Relaxed crystal structures

Ti3MnN (Pm-3m), relaxed in PBE:
{"group": "Pm-3m", "cell": {"a": 4.1}, "sites": [["Ti", "3c", 0, 0.5, 0.5], ["Mn", "1a", 0, 0, 0], ["N", "1b", 0.5, 0.5, 0.5]]}
